Relaxed surfaces of OsZn8Ge15Be8N32 (P-4)

Miller indices refer to the conventional cell with roughly a = 8.8 Å, c = 8.8 Å. A slab's termination, or an adsorbate's site, needn't be the most stable one. Unless it was free, the lattice is the bulk crystal's, which may come from another functional.

A (110) slab (16 Be, 30 Ge, 64 N, 2 Os and 16 Zn atoms), relaxed in r2SCAN with the first 64 atoms held:
128
Lattice="8.7165 0 0 0 12.3019 0 0 0 25.2843" pbc="T T F"
N 1.156 10.838 10.249
Zn 4.346 0 10.339
N 1.168 1.451 10.347
N 5.526 1.621 10.28
Zn 0.016 3.075 10.319
Ge 4.361 3.075 10.319
N 1.168 4.7 10.291
Ge 0.007 6.154 10.338
Zn 4.346 6.151 10.3
N 5.524 7.774 10.273
Ge 4.356 9.226 10.319
Zn 8.701 9.226 10.319
Ge 0.007 12.299 10.3
N 5.526 4.53 10.358
N 1.156 7.615 10.389
N 5.524 10.679 10.365
Be 2.146 1.553 11.848
Ge 6.578 1.551 11.835
N 3.193 3.029 11.771
N 7.542 6.108 11.776
N 3.191 9.188 11.773
Ge 2.139 10.743 11.844
Be 6.571 10.755 11.841
N 7.57 12.258 11.751
N 3.099 0.054 11.91
N 7.561 3.145 11.931
Ge 2.188 4.614 11.862
Be 6.536 4.62 11.856
N 3.194 6.196 11.943
Be 2.18 7.689 11.863
Ge 6.529 7.684 11.857
N 7.549 9.255 11.943
N 5.523 4.7 13.35
N 5.618 10.817 13.341
Zn 0 0 13.395
Os 4.358 0 13.395
N 5.618 1.484 13.448
N 1.146 1.643 13.35
Zn 4.371 3.056 13.394
Ge 8.71 3.095 13.392
N 1.174 4.533 13.438
Zn 0 6.151 13.395
Ge 4.358 6.151 13.395
N 5.523 7.602 13.439
N 1.174 7.769 13.351
Zn 4.371 9.246 13.395
Ge 8.71 9.207 13.397
N 1.146 10.659 13.439
N 7.549 3.047 14.846
N 3.194 6.106 14.846
Be 6.571 1.547 14.948
Ge 2.139 1.559 14.945
Be 2.18 4.612 14.926
Ge 6.529 4.618 14.932
Ge 2.188 7.688 14.928
Be 6.536 7.682 14.933
N 7.561 9.157 14.858
Be 2.146 10.748 14.941
N 3.099 12.248 14.879
N 7.57 0.044 15.038
N 3.191 3.114 15.016
N 7.542 6.194 15.013
N 3.193 9.273 15.018
Ge 6.578 10.751 14.954
N 5.452 4.616 7.242
N 5.546 1.475 7.274
N 1.135 1.614 7.262
Zn 4.436 2.997 7.293
N 1.201 4.557 7.284
Zn 0.2 6.132 7.348
Os 4.649 6.229 7.32
N 1.117 7.783 7.265
Zn 4.344 9.234 7.296
N 1.205 10.731 7.277
N 5.457 10.795 7.258
Zn 0.152 12.288 7.339
N 5.534 7.705 7.394
Ge 4.587 0.038 7.464
Ge 0.233 3.134 7.481
Ge 0.239 9.301 7.476
N 7.515 3.032 8.637
N 7.528 9.186 8.646
N 3.166 12.247 8.635
Be 6.539 1.536 8.704
Be 2.193 4.636 8.709
N 3.161 6.121 8.665
Be 2.175 10.761 8.722
N 7.53 0.038 8.834
Ge 2.193 1.539 8.769
N 3.188 3.122 8.847
Ge 6.54 4.639 8.786
Ge 2.17 7.666 8.784
Be 6.593 7.692 8.802
Ge 6.531 10.757 8.769
N 7.56 6.203 8.852
N 3.157 9.263 8.87
N 5.478 1.596 16.415
N 1.122 4.676 16.419
N 5.478 7.75 16.418
N 1.112 10.821 16.443
Ge 0.002 0 16.53
N 1.134 1.476 16.539
Ge 4.357 3.069 16.502
N 5.504 4.535 16.507
Ge -0.001 6.149 16.498
N 1.159 7.607 16.507
Ge 4.361 9.225 16.501
N 5.509 10.691 16.505
Zn 8.684 3.084 16.599
Zn 4.338 6.147 16.583
Zn 8.703 9.212 16.602
Zn 4.328 12.298 16.577
Be 6.709 4.587 17.749
Be 2.365 7.659 17.748
Be 2.36 1.516 17.759
Ge 6.732 1.6 17.799
Ge 2.389 4.68 17.789
Ge 6.741 7.751 17.79
Be 6.71 10.738 17.759
Ge 2.394 10.829 17.795
N 3.154 3.031 17.925
N 7.508 6.103 17.919
N 3.158 9.179 17.924
N 7.498 12.255 17.94
N 3.078 0.098 18.181
N 7.416 3.171 18.18
N 3.08 6.246 18.176
N 7.426 9.32 18.176

A (101) slab (16 Be, 30 Ge, 64 N, 2 Os and 16 Zn atoms), relaxed in r2SCAN with the first 64 atoms held:
128
Lattice="8.6988 0 0 0 12.3145 0 0 0 25.3939" pbc="T T F"
N 7.611 2.933 10.321
N 3.236 9.266 10.266
N 7.57 9.266 10.275
Be 2.192 1.547 10.36
Be 6.507 1.541 10.367
N 3.29 2.987 10.4
Zn 2.161 4.645 10.406
Zn 6.538 4.628 10.388
N 3.355 6.259 10.419
N 7.705 6.259 10.421
Ge 2.178 7.721 10.379
Ge 6.52 7.717 10.384
Ge 2.186 10.798 10.403
Ge 6.509 10.79 10.391
N 7.506 0.038 10.458
N 3.181 0.054 10.472
N 1.088 1.504 11.753
N 5.409 1.583 11.807
Ge 4.352 0.035 11.935
Os 0 3.11 11.927
Ge 4.349 3.112 11.928
Be 4.355 6.191 11.923
Be 8.694 6.225 11.938
N 1.129 7.616 11.929
N 5.463 7.606 11.928
Zn 0 9.256 11.916
Zn 4.349 9.267 11.927
Ge 8.693 12.3 11.916
N 5.35 4.682 12.004
N 1.012 4.77 12.047
N 1.189 10.856 11.971
N 5.524 10.885 11.968
N 3.259 6.217 13.347
Zn 2.161 1.575 13.447
N 7.568 6.226 13.351
Zn 6.538 1.593 13.465
N 3.349 3.191 13.499
Ge 2.199 4.677 13.499
Ge 6.5 4.685 13.49
Ge 2.19 7.734 13.453
Ge 6.512 7.747 13.46
N 3.175 9.312 13.544
N 7.51 9.315 13.515
Be 2.179 10.807 13.471
Be 6.52 10.814 13.463
N 3.292 12.231 13.479
N 7.643 12.233 13.472
N 7.687 3.233 13.586
N 1.056 10.819 14.889
N 5.407 10.825 14.887
Ge 0 0.036 15.003
Ge 4.349 0.038 15.005
Be 0.005 3.128 15.041
Be 4.344 3.113 15.007
N 1.131 4.541 15.04
N 5.44 4.537 15.03
Zn 0 6.195 15.005
Zn 4.349 6.206 15.016
N 1.193 7.805 15.015
N 5.518 7.819 15.031
Ge 0.006 9.262 14.959
Ge 4.346 9.282 15.009
N 0.994 1.611 15.079
N 5.344 1.609 15.079
N 3.092 0.039 7.109
N 7.421 0.05 7.116
N 7.522 3.164 7.344
N 3.448 9.351 7.287
N 7.804 9.358 7.293
N 3.196 3.165 7.387
N 3.189 6.008 7.386
N 7.538 6.008 7.385
Zn 2.407 7.729 7.384
Zn 6.763 7.733 7.385
Ge 2.35 1.605 7.505
Ge 6.679 1.609 7.528
Ge 2.398 10.715 7.506
Ge 6.745 10.718 7.503
Be 2.375 4.662 7.623
Be 6.713 4.665 7.613
N 1.056 4.651 8.728
N 5.408 4.65 8.729
Zn 4.341 0.007 8.811
Zn 8.693 0.015 8.817
N 1.123 1.634 8.847
Ge 0.013 3.146 8.777
Ge 4.353 3.155 8.844
Ge 4.326 6.208 8.758
Ge 8.671 6.21 8.759
Be 0.021 9.228 8.807
Be 4.37 9.222 8.798
N 5.437 10.69 8.836
N 5.453 1.633 8.871
N 0.998 7.777 8.895
N 5.349 7.774 8.892
N 1.099 10.7 8.852
N 3.203 3.128 16.485
N 7.575 3.112 16.482
Be 2.242 7.734 16.487
Be 6.556 7.71 16.519
N 3.282 9.117 16.54
N 7.608 9.095 16.521
N 3.333 0.086 16.569
N 7.677 0.084 16.556
Ge 2.155 1.56 16.627
Ge 6.499 1.562 16.626
Ge 2.124 4.637 16.623
Ge 6.533 4.627 16.565
N 3.125 6.239 16.644
N 7.471 6.237 16.602
Zn 2.183 10.792 16.606
Zn 6.512 10.805 16.678
Be 4.568 0.025 17.838
Be 0.162 0.109 17.794
Ge 4.541 6.237 17.807
N 1.19 7.814 17.916
Ge 4.553 9.302 17.887
Zn 0.197 3.017 18.039
Zn 4.525 2.977 17.994
N 5.455 7.749 18.02
Os 0.164 9.238 17.998
N 5.474 1.349 18.082
N 1.107 1.361 18.08
N 5.417 4.716 18.066
N 1.03 4.769 18.089
N 0.771 10.874 18.111
Ge 8.64 6.241 18.152
N 5.201 10.868 18.217

A (111) slab (24 Be, 45 Ge, 96 N, 3 Os and 24 Zn atoms), relaxed in r2SCAN with the first 64 atoms held:
192
Lattice="12.3019 0 0 6.151 10.6683 0 0 0 27.748" pbc="T T F"
Ge 1.533 0.902 12.244
Be 10.771 0.907 12.249
Ge 3.056 3.571 12.243
Zn 6.151 3.575 12.249
Ge 9.246 3.568 12.248
Zn 12.302 3.575 12.249
Be 4.598 6.22 12.223
Ge 7.71 6.217 12.216
Ge 9.226 8.908 12.248
Zn 12.302 8.91 12.226
Be 4.604 0.927 12.281
Ge 7.702 0.929 12.29
Be 10.763 6.24 12.256
Ge 13.839 6.247 12.258
Zn 6.151 8.888 12.258
Ge 15.377 8.912 12.251
N 3.104 1.785 12.762
N 9.296 1.787 12.779
N 6.097 6.963 12.823
N 9.265 7.117 12.764
N 15.424 7.12 12.764
N 6.107 1.691 12.931
N 12.259 1.683 12.894
N 4.508 4.538 12.874
N 7.794 4.487 12.947
N 10.684 4.56 12.891
N 12.257 7.022 12.905
N 10.679 9.889 12.884
N 16.832 9.886 12.891
N 13.92 4.51 12.962
N 7.774 9.835 12.959
N 13.923 9.841 12.954
Ge 4.592 4.429 14.75
Zn 3.075 1.79 14.753
Ge 6.148 1.797 14.782
Zn 9.226 1.815 14.771
Ge 12.305 1.819 14.751
Be 7.704 4.437 14.75
Ge 10.765 4.479 14.763
Be 13.84 4.474 14.758
Os 6.151 7.136 14.762
Zn 9.207 7.147 14.77
Ge 12.302 7.136 14.762
Zn 15.397 7.147 14.769
Be 7.698 9.84 14.769
Ge 10.769 9.796 14.758
Be 13.833 9.803 14.761
Ge 16.902 9.849 14.768
N 6.205 5.251 15.249
N 0.044 0.04 15.272
N 6.194 0.002 15.276
N 12.346 5.348 15.277
N 7.602 2.772 15.412
N 13.766 2.787 15.372
N 3.037 5.248 15.414
N 9.18 5.248 15.417
N 13.753 8.113 15.397
N 7.635 8.197 15.445
N 9.198 10.58 15.416
N 15.308 10.597 15.413
N 4.687 2.707 15.486
N 10.851 2.74 15.458
N 10.851 8.062 15.47
N 16.968 8.135 15.532
Ge 13.7 4.324 6.843
Ge 13.888 9.791 6.824
Ge 3.082 1.87 6.854
Ge 9.25 1.887 6.907
Ge 7.675 4.377 6.86
Ge 7.698 9.719 6.937
Ge 9.21 7.184 7.009
Zn 6.184 1.887 7.447
Zn 12.275 7.129 7.433
Zn 12.325 1.825 7.457
Zn 6.225 7.148 7.47
Ge 15.389 7.117 7.537
N 3.126 0.03 7.641
N 9.274 0.013 7.638
Be 4.608 4.481 7.568
Be 10.694 4.487 7.6
N 3.15 5.342 7.594
N 9.276 5.359 7.622
Be 10.649 9.811 7.583
Be 16.856 9.866 7.603
N 12.197 10.56 7.833
N 1.661 2.732 7.935
N 4.528 2.83 7.862
N 10.685 2.814 7.886
N 12.198 5.245 7.865
N 6.059 5.259 7.85
N 10.681 8.149 7.868
N 13.917 8.059 7.898
N 16.855 8.15 7.885
N 18.359 10.573 7.86
N 7.827 2.727 7.957
N 7.811 8.062 8.004
Zn 3.018 0.024 9.606
Zn 9.212 0.047 9.621
Zn 9.194 5.35 9.619
Os 6.18 0.026 9.718
Ge 12.311 0.021 9.722
Ge 4.594 2.734 9.711
Ge 10.751 2.672 9.744
Be 13.853 2.695 9.667
Be 7.74 2.769 9.665
Ge 6.173 5.34 9.707
Ge 12.299 5.321 9.726
Zn 15.344 5.334 9.7
Be 7.727 8.019 9.715
Ge 10.703 7.957 9.744
Ge 4.639 8.021 9.827
Be 13.871 7.993 9.761
N 12.371 8.842 10.18
N 12.35 3.547 10.255
N 6.202 3.567 10.25
N 6.209 8.896 10.27
N 1.462 0.989 10.363
N 7.626 1.035 10.398
N 3.021 3.48 10.379
N 9.19 3.478 10.391
N 4.691 6.265 10.437
N 7.612 6.325 10.352
N 13.753 6.326 10.365
N 9.19 8.817 10.392
N 15.335 8.805 10.379
N 10.834 0.929 10.451
N 4.71 0.974 10.454
N 10.834 6.248 10.455
Ge 1.606 2.673 17.241
Ge 3.103 0.01 17.317
Ge 9.212 0.012 17.311
Be 10.689 2.64 17.271
Be 4.63 2.668 17.328
Ge 7.657 2.687 17.305
Ge 9.212 5.363 17.299
Zn 12.275 5.423 17.29
Ge 15.399 5.379 17.322
Be 10.761 8.029 17.327
Ge 13.843 8.045 17.311
Zn 12.283 10.657 17.32
Zn 18.436 10.653 17.327
Zn 6.122 5.354 17.414
Ge 7.721 8.047 17.433
Be 16.89 8.025 17.471
N 3.12 3.579 17.812
N 9.251 3.559 17.806
N 7.75 6.284 17.787
N 9.301 8.907 17.808
N 15.414 8.904 17.792
N 7.749 0.948 17.909
N 1.607 0.96 17.914
N 4.534 1.016 17.896
N 10.678 1.013 17.894
N 12.262 3.447 17.885
N 6.083 3.452 17.913
N 10.654 6.336 17.914
N 13.913 6.284 17.947
N 4.524 6.362 17.933
N 12.246 8.762 17.901
N 6.097 8.769 17.955
Be 1.638 0.803 19.767
Ge 10.636 0.831 19.824
Os 12.277 3.556 19.781
Be 13.777 6.344 19.826
Ge 10.693 6.403 19.836
Ge 12.293 8.875 19.822
Ge 4.653 0.896 19.859
Be 7.623 0.905 19.934
Zn 3.132 3.466 19.943
Zn 9.053 3.491 19.932
Ge 6.13 3.586 19.873
Ge 4.608 6.26 19.929
Ge 6.147 8.883 19.93
N 3.001 1.598 20.227
N 12.301 1.828 20.223
N 10.825 4.471 20.184
N 13.686 4.479 20.175
N 7.609 9.907 20.232
N 13.731 9.915 20.228
N 9.111 1.639 20.297
N 6.194 1.8 20.265
N 7.581 4.608 20.283
N 15.258 6.955 20.322
N 12.315 7.093 20.28
N 4.656 4.506 20.381
Be 7.603 6.249 20.383
N 6.155 7.127 20.413
Zn 9.183 8.875 20.404
Zn 15.297 8.855 20.364
N 10.858 9.828 20.399
N 16.973 9.823 20.42
N 9.113 6.969 20.486

A (111) slab (24 Be, 45 Ge, 96 N, 3 Os and 24 Zn atoms), relaxed in r2SCAN with the first 64 atoms held:
192
Lattice="12.3019 0 0 6.151 10.6683 0 0 0 27.748" pbc="T T F"
Ge 1.533 0.902 12.244
Be 10.771 0.907 12.249
Ge 3.056 3.571 12.243
Zn 6.151 3.575 12.249
Ge 9.246 3.568 12.248
Zn 12.302 3.575 12.249
Be 4.598 6.22 12.223
Ge 7.71 6.217 12.216
Ge 9.226 8.908 12.248
Zn 12.302 8.91 12.226
Be 4.604 0.927 12.281
Ge 7.702 0.929 12.29
Be 10.763 6.24 12.256
Ge 13.839 6.247 12.258
Zn 6.151 8.888 12.258
Ge 15.377 8.912 12.251
N 3.104 1.785 12.762
N 9.296 1.787 12.779
N 6.097 6.963 12.823
N 9.265 7.117 12.764
N 15.424 7.12 12.764
N 6.107 1.691 12.931
N 12.259 1.683 12.894
N 4.508 4.538 12.874
N 7.794 4.487 12.947
N 10.684 4.56 12.891
N 12.257 7.022 12.905
N 10.679 9.889 12.884
N 16.832 9.886 12.891
N 13.92 4.51 12.962
N 7.774 9.835 12.959
N 13.923 9.841 12.954
Ge 4.592 4.429 14.75
Zn 3.075 1.79 14.753
Ge 6.148 1.797 14.782
Zn 9.226 1.815 14.771
Ge 12.305 1.819 14.751
Be 7.704 4.437 14.75
Ge 10.765 4.479 14.763
Be 13.84 4.474 14.758
Os 6.151 7.136 14.762
Zn 9.207 7.147 14.77
Ge 12.302 7.136 14.762
Zn 15.397 7.147 14.769
Be 7.698 9.84 14.769
Ge 10.769 9.796 14.758
Be 13.833 9.803 14.761
Ge 16.902 9.849 14.768
N 6.205 5.251 15.249
N 0.044 0.04 15.272
N 6.194 0.002 15.276
N 12.346 5.348 15.277
N 7.602 2.772 15.412
N 13.766 2.787 15.372
N 3.037 5.248 15.414
N 9.18 5.248 15.417
N 13.753 8.113 15.397
N 7.635 8.197 15.445
N 9.198 10.58 15.416
N 15.308 10.597 15.413
N 4.687 2.707 15.486
N 10.851 2.74 15.458
N 10.851 8.062 15.47
N 16.968 8.135 15.532
Ge 13.703 4.325 6.844
Ge 13.885 9.788 6.823
Ge 3.08 1.864 6.89
Ge 9.247 1.886 6.915
Ge 7.68 4.377 6.866
Ge 7.689 9.721 6.92
Ge 9.211 7.183 6.996
Zn 6.185 1.879 7.448
Zn 12.272 7.129 7.433
Zn 12.321 1.822 7.457
Zn 6.226 7.149 7.468
Ge 15.388 7.116 7.538
N 3.129 0.03 7.641
N 9.272 0.014 7.639
Be 4.608 4.48 7.569
Be 10.694 4.486 7.6
N 3.149 5.339 7.594
N 9.277 5.357 7.624
Be 10.654 9.809 7.58
Be 16.854 9.866 7.603
N 6.059 5.258 7.848
N 12.205 10.556 7.824
N 1.657 2.73 7.937
N 4.529 2.827 7.864
N 10.684 2.813 7.885
N 12.2 5.243 7.863
N 10.679 8.147 7.869
N 13.916 8.057 7.9
N 16.855 8.149 7.883
N 18.356 10.572 7.862
N 7.824 2.727 7.96
N 7.813 8.065 7.994
Zn 3.022 0.023 9.611
Zn 9.211 0.047 9.623
Zn 9.195 5.349 9.62
Os 6.179 0.024 9.715
Ge 12.311 0.02 9.721
Ge 4.596 2.731 9.718
Ge 10.75 2.671 9.745
Be 13.852 2.692 9.674
Be 7.739 2.766 9.669
Ge 6.174 5.341 9.706
Ge 12.3 5.321 9.725
Zn 15.345 5.334 9.702
Be 7.728 8.02 9.709
Ge 10.703 7.956 9.742
Ge 4.64 8.021 9.827
Be 13.87 7.993 9.761
N 6.202 3.568 10.249
N 12.369 8.84 10.181
N 12.35 3.546 10.254
N 6.209 8.895 10.268
N 1.463 0.988 10.363
N 7.624 1.036 10.397
N 3.021 3.479 10.379
N 9.19 3.478 10.391
N 4.691 6.265 10.435
N 7.612 6.325 10.35
N 13.754 6.325 10.364
N 9.19 8.817 10.391
N 15.335 8.805 10.378
N 10.834 0.928 10.451
N 4.709 0.974 10.459
N 10.835 6.247 10.454
Ge 1.609 2.675 17.242
Ge 3.104 0.012 17.318
Ge 9.212 0.018 17.311
Be 10.685 2.643 17.27
Be 4.629 2.669 17.331
Ge 7.661 2.693 17.307
Ge 9.215 5.359 17.299
Zn 12.274 5.419 17.288
Ge 15.399 5.378 17.321
Be 10.76 8.029 17.325
Ge 13.833 8.044 17.309
Zn 12.281 10.662 17.321
Zn 18.435 10.656 17.328
Zn 6.123 5.35 17.41
Ge 7.719 8.046 17.429
Be 16.897 8.023 17.46
N 3.12 3.581 17.811
N 9.256 3.56 17.801
N 7.751 6.282 17.793
N 9.299 8.906 17.807
N 15.409 8.905 17.806
N 1.607 0.96 17.915
N 4.533 1.017 17.897
N 7.748 0.951 17.901
N 10.677 1.015 17.893
N 12.263 3.447 17.885
N 6.086 3.451 17.918
N 10.656 6.337 17.909
N 13.911 6.284 17.941
N 4.526 6.363 17.926
N 12.24 8.765 17.901
N 6.096 8.77 17.951
Be 1.636 0.809 19.775
Ge 10.635 0.836 19.827
Os 12.276 3.559 19.78
Be 13.777 6.346 19.814
Ge 10.696 6.406 19.83
Ge 12.289 8.887 19.826
Ge 4.647 0.901 19.863
Zn 9.059 3.496 19.947
Ge 6.13 3.586 19.88
Ge 4.614 6.256 19.925
Ge 6.147 8.891 19.923
Be 7.617 0.909 19.968
Zn 3.131 3.474 19.956
N 2.999 1.607 20.232
N 12.299 1.833 20.226
N 10.826 4.477 20.185
N 13.685 4.484 20.174
Zn 15.304 8.86 20.24
N 7.604 9.913 20.227
N 13.731 9.921 20.207
N 9.108 1.642 20.3
N 6.189 1.801 20.275
N 7.581 4.608 20.278
N 15.261 6.953 20.286
N 12.318 7.099 20.272
N 4.657 4.508 20.385
Be 7.607 6.252 20.352
N 6.161 7.13 20.399
Zn 9.182 8.885 20.392
N 10.852 9.832 20.397
N 16.973 9.826 20.411
N 9.113 6.976 20.464

A (100) slab (16 Be, 30 Ge, 64 N, 2 Os and 16 Zn atoms), relaxed in r2SCAN with the first 64 atoms held:
128
Lattice="8.6988 0 0 0 8.7165 0 0 0 30.8099" pbc="T T F"
N 1.189 1.156 11.642
N 5.524 1.174 11.619
N 3.236 7.542 11.558
N 7.57 7.549 11.564
N 3.292 3.194 11.738
N 7.643 3.191 11.732
N 0.994 5.524 11.673
N 5.344 5.523 11.675
Zn 4.349 0 12.733
Be 2.179 2.18 12.738
Be 6.52 2.18 12.727
Ge 0 4.356 12.733
Ge 4.349 4.358 12.733
Ge 2.178 6.529 12.73
Ge 6.52 6.529 12.736
Zn 0 8.701 12.733
N 1.056 3.191 13.733
N 5.407 3.194 13.727
N 3.175 1.174 13.846
N 7.51 1.156 13.823
N 3.355 5.523 13.79
N 7.705 5.524 13.792
N 1.129 7.549 13.901
N 5.463 7.542 13.907
Ge 6.512 0.007 14.892
Ge 0.006 2.139 14.883
Ge 4.346 2.188 14.904
Zn 6.538 4.346 14.921
Zn 2.161 4.371 14.921
Be 4.355 6.536 14.903
Be 8.694 6.571 14.89
Ge 2.19 8.71 14.896
N 3.259 7.561 15.893
N 7.568 7.57 15.889
N 1.193 1.146 15.951
N 5.518 1.168 15.953
N 5.35 5.526 16.026
N 1.012 5.618 15.994
N 7.611 3.099 16.07
N 3.29 3.193 16.088
Zn 0 0 17.082
Zn 4.349 0.016 17.082
Be 2.192 2.146 17.077
Be 6.507 2.146 17.087
Os 0 4.358 17.082
Ge 4.349 4.361 17.082
Ge 2.199 6.578 17.088
Ge 6.5 6.578 17.076
N 1.088 3.099 18.094
N 5.409 3.193 18.076
N 3.349 5.526 18.138
N 7.506 1.146 18.213
N 3.181 1.168 18.211
N 7.687 5.618 18.17
N 1.131 7.57 18.275
N 5.44 7.561 18.271
Zn 2.161 4.346 19.243
Zn 6.538 4.371 19.243
Ge 2.186 0.007 19.272
Ge 8.693 2.139 19.281
Ge 4.352 2.188 19.26
Be 4.344 6.536 19.261
Be 0.005 6.571 19.274
Ge 6.509 8.71 19.268
N 0.69 0.84 5.524
N 4.921 0.847 5.451
N 4.719 0.608 6.5
N 0.498 0.526 6.555
N 1.16 5.353 7.426
N 5.532 5.503 7.356
N 3.281 3.184 7.56
N 7.639 3.272 7.601
Ge 4.394 4.4 8.225
Ge 6.487 6.693 8.229
Zn 4.023 8.445 8.331
Os 0.041 4.362 8.374
Ge 2.336 6.631 8.364
Zn 8.343 8.322 8.384
Be 2.473 2.423 8.637
Be 6.713 2.432 8.726
N 1.097 3.132 9.428
N 5.426 3.174 9.401
N 3.181 1.137 9.511
N 7.538 1.145 9.49
N 3.42 5.541 9.477
N 7.816 5.505 9.508
N 1.06 7.548 9.566
N 5.378 7.603 9.561
Zn 2.239 4.422 10.535
Zn 6.507 4.389 10.538
Be 4.344 6.53 10.526
Ge 0.011 2.133 10.601
Ge 4.37 2.183 10.55
Be 0.04 6.555 10.588
Ge 2.145 8.694 10.555
Ge 6.468 8.705 10.554
N 1.171 1.144 20.336
N 5.511 1.165 20.315
N 3.239 7.54 20.265
N 7.578 7.552 20.272
N 3.31 3.207 20.433
N 7.663 3.205 20.425
N 0.984 5.53 20.366
N 5.336 5.529 20.37
Be 2.179 2.155 21.443
Be 6.524 2.158 21.437
Ge 0.06 4.317 21.432
Ge 4.408 4.319 21.436
Ge 2.151 6.545 21.405
Ge 6.497 6.547 21.411
Zn 4.308 0.072 21.483
Zn 8.655 0.063 21.497
N 1.129 3.204 22.423
N 5.478 3.204 22.421
N 3.086 1.182 22.533
N 7.431 1.186 22.531
N 3.327 5.506 22.507
N 7.676 5.504 22.506
N 1.137 7.537 22.63
N 5.483 7.545 22.629
Be 4.268 6.67 23.047
Be 8.623 6.661 23.047
Zn 2.602 3.846 23.601
Zn 6.95 3.846 23.6
Ge 0.035 2.122 23.694
Ge 4.386 2.122 23.693
Ge 2.105 0.144 23.843
Ge 6.451 0.149 23.844
